Relaxed structures: I4/mmm In(001) on Pnma Sb2S3(100)

12 cells of In(001) on 3 of Sb2S3(100), with [3-20] along [010]; the film is strained by +3.1% and −4.5% in the plane and +1.9% along its normal. The learned potential PET-MAD placed the film on the substrate, for up to three pairs of terminations. DFT then relaxed up to 6 Å on each side of the interface, with the rest of the substrate held and the rest of the film rigid, and the same atoms of each slab alone.

The interface (In60S72Sb48), relaxed in r2SCAN+rVV10:
180
Lattice="-11.5166 0 0 -3.8389 -11.2201 0 0 0 48" pbc="T T F"
S -14.405 -9.139 7.209
S -10.566 -9.139 7.209
S -6.727 -9.139 7.209
Sb -12.484 -10.792 7.899
Sb -8.645 -10.792 7.899
Sb -4.806 -10.792 7.899
S -12.484 -6.275 7.95
S -8.645 -6.275 7.95
S -4.806 -6.275 7.95
S -10.561 -1.448 9.026
S -6.722 -1.448 9.026
S -2.883 -1.448 9.026
Sb -10.565 -7.391 9.137
Sb -6.726 -7.391 9.137
Sb -2.887 -7.391 9.137
Sb -12.48 -3.622 9.887
Sb -8.642 -3.622 9.887
Sb -4.803 -3.622 9.887
S -12.481 -9.914 10.169
S -8.642 -9.914 10.169
S -4.803 -9.914 10.169
S -10.562 -4.971 10.921
S -6.724 -4.971 10.921
S -2.885 -4.971 10.921
Sb -10.568 -0.419 11.262
Sb -6.729 -0.419 11.262
Sb -2.89 -0.419 11.262
S -8.643 -2.197 11.938
S -4.805 -2.197 11.938
S -0.966 -2.197 11.938
S -10.557 -7.751 12.94
S -6.718 -7.751 12.94
S -2.879 -7.751 12.94
Sb -12.476 -5.997 13.592
Sb -8.637 -5.997 13.592
Sb -4.799 -5.997 13.592
S -12.476 -10.539 13.864
S -8.637 -10.539 13.864
S -4.799 -10.539 13.864
S -10.557 -4.241 14.712
S -6.718 -4.241 14.712
S -2.879 -4.241 14.712
Sb -14.396 -9.272 14.957
Sb -10.557 -9.272 14.957
Sb -6.718 -9.272 14.957
Sb -8.637 -1.948 15.613
Sb -4.799 -1.948 15.613
Sb -0.96 -1.948 15.613
S -12.476 -6.979 15.858
S -8.637 -6.979 15.858
S -4.799 -6.979 15.858
S -10.557 -0.681 16.706
S -6.718 -0.681 16.706
S -2.879 -0.681 16.706
Sb -10.557 -5.224 16.978
Sb -6.718 -5.224 16.978
Sb -2.879 -5.224 16.978
S -12.476 -3.47 17.63
S -8.637 -3.47 17.63
S -4.799 -3.47 17.63
S -14.396 -9.08 18.661
S -10.557 -9.08 18.661
S -6.718 -9.08 18.661
Sb -12.476 -10.834 19.314
Sb -8.637 -10.834 19.314
Sb -4.799 -10.834 19.314
S -12.476 -6.291 19.585
S -8.637 -6.291 19.585
S -4.799 -6.291 19.585
S -10.557 -1.369 20.434
S -6.718 -1.369 20.434
S -2.879 -1.369 20.434
Sb -10.557 -7.558 20.679
Sb -6.718 -7.558 20.679
Sb -2.879 -7.558 20.679
Sb -12.476 -3.662 21.335
Sb -8.637 -3.662 21.335
Sb -4.799 -3.662 21.335
S -12.476 -9.851 21.579
S -8.637 -9.851 21.579
S -4.799 -9.851 21.579
S -10.557 -4.929 22.428
S -6.718 -4.929 22.428
S -2.879 -4.929 22.428
Sb -10.557 -0.387 22.7
Sb -6.718 -0.387 22.7
Sb -2.879 -0.387 22.7
S -8.637 -2.14 23.352
S -4.799 -2.14 23.352
S -0.96 -2.14 23.352
S -10.575 -7.716 24.4
S -6.671 -7.732 24.395
S -2.859 -7.743 24.388
Sb -4.785 -5.951 25.016
Sb -12.424 -5.901 25.027
Sb -8.604 -5.884 25.043
S -8.632 -10.488 25.324
S -4.78 -10.543 25.34
S -12.457 -10.529 25.363
S -10.53 -4.207 26.027
S -6.701 -4.218 26.044
S -2.87 -4.16 26.11
Sb -14.398 -9.204 26.395
Sb -10.521 -9.187 26.409
Sb -6.7 -9.23 26.397
Sb -4.793 -1.89 27.001
Sb -0.928 -1.885 26.985
Sb -8.623 -1.739 26.97
S -8.605 -6.982 27.299
S -4.765 -6.957 27.314
S -12.493 -6.941 27.315
S -2.872 -0.682 28.145
S -10.544 -0.647 28.2
S -6.707 -0.628 28.198
Sb -10.519 -5.249 28.406
Sb -6.673 -5.229 28.397
Sb -2.839 -5.24 28.387
S -12.415 -3.496 29.014
S -8.621 -3.501 28.96
S -4.823 -3.45 29.053
In -7.258 -11.052 30.954
In -4.707 -9.23 31.022
In -9.076 -8.372 31.057
In -6.155 -1.392 31.064
In -11.834 -9.893 31.158
In -13.684 -7.293 31.189
In -10.525 -0.617 31.167
In -6.437 -6.557 31.35
In -10.891 -5.67 31.516
In -1.671 -2.396 31.532
In -3.944 -4.578 31.684
In -8.629 -3.277 31.691
In -9.524 -10.466 33.609
In -14.01 -9.574 33.622
In -6.936 -8.744 33.612
In -8.679 -5.977 33.628
In -6.289 -4.005 33.623
In -11.358 -7.819 33.7
In -4.313 -6.932 33.738
In -13.16 -5.071 33.677
In -10.941 -2.909 33.698
In -3.979 -1.923 33.671
In -8.303 -0.946 33.739
In -1.263 -0.102 33.723
In -7.291 -10.944 36.071
In -11.77 -10.009 36.071
In -4.732 -9.074 36.071
In -9.211 -8.139 36.071
In -13.689 -7.204 36.071
In -6.651 -6.269 36.071
In -11.13 -5.334 36.071
In -4.092 -4.399 36.071
In -8.571 -3.464 36.071
In -1.533 -2.529 36.071
In -6.012 -1.594 36.071
In -10.49 -0.659 36.071
In -9.53 -10.483 38.438
In -14.009 -9.549 38.438
In -6.971 -8.614 38.438
In -11.45 -7.678 38.438
In -4.412 -6.744 38.438
In -8.89 -5.809 38.438
In -1.853 -4.873 38.438
In -6.331 -3.938 38.438
In -10.81 -3.004 38.438
In -3.772 -2.068 38.438
In -8.251 -1.133 38.438
In -1.213 -0.198 38.438
In -7.29 -10.947 40.825
In -11.769 -10.012 40.825
In -4.731 -9.077 40.825
In -9.21 -8.142 40.825
In -13.688 -7.207 40.825
In -6.65 -6.272 40.825
In -11.129 -5.337 40.825
In -4.091 -4.402 40.825
In -8.57 -3.467 40.825
In -1.532 -2.532 40.825
In -6.011 -1.597 40.825
In -10.489 -0.662 40.825

The strained slab of I4/mmm In(001) alone (In60), relaxed in r2SCAN+rVV10:
60
Lattice="-11.5166 0 0 -3.8389 -11.2201 0 0 0 23.04" pbc="T T F"
In -7.292 -10.969 6.849
In -11.767 -10.035 6.848
In -4.721 -9.105 6.85
In -9.201 -8.169 6.849
In -13.675 -7.236 6.848
In -6.641 -6.307 6.842
In -11.12 -5.365 6.834
In -4.085 -4.433 6.829
In -8.573 -3.479 6.828
In -1.535 -2.546 6.835
In -6.009 -1.619 6.842
In -10.493 -0.677 6.85
In -9.526 -10.499 9.2
In -13.998 -9.564 9.205
In -6.957 -8.631 9.201
In -11.434 -7.688 9.2
In -4.398 -6.754 9.197
In -8.877 -5.817 9.189
In -1.843 -4.883 9.186
In -6.326 -3.955 9.183
In -10.803 -3.024 9.188
In -3.768 -2.094 9.193
In -8.246 -1.154 9.197
In -1.21 -0.218 9.202
In -7.252 -10.935 11.53
In -11.731 -10 11.53
In -4.693 -9.065 11.53
In -9.171 -8.13 11.53
In -13.65 -7.195 11.53
In -6.612 -6.26 11.53
In -11.091 -5.325 11.53
In -4.053 -4.39 11.53
In -8.532 -3.455 11.53
In -1.494 -2.52 11.53
In -5.972 -1.585 11.53
In -10.451 -0.65 11.53
In -9.491 -10.474 13.897
In -13.97 -9.539 13.897
In -6.932 -8.604 13.897
In -11.411 -7.669 13.897
In -4.373 -6.734 13.897
In -8.851 -5.799 13.897
In -1.813 -4.864 13.897
In -6.292 -3.929 13.897
In -10.771 -2.994 13.897
In -3.733 -2.059 13.897
In -8.211 -1.124 13.897
In -1.174 -0.189 13.897
In -7.251 -10.937 16.285
In -11.73 -10.002 16.285
In -4.692 -9.067 16.285
In -9.17 -8.132 16.285
In -13.649 -7.197 16.285
In -6.611 -6.262 16.285
In -11.09 -5.327 16.285
In -4.052 -4.392 16.285
In -8.531 -3.457 16.285
In -1.493 -2.522 16.285
In -5.971 -1.587 16.285
In -10.45 -0.652 16.285
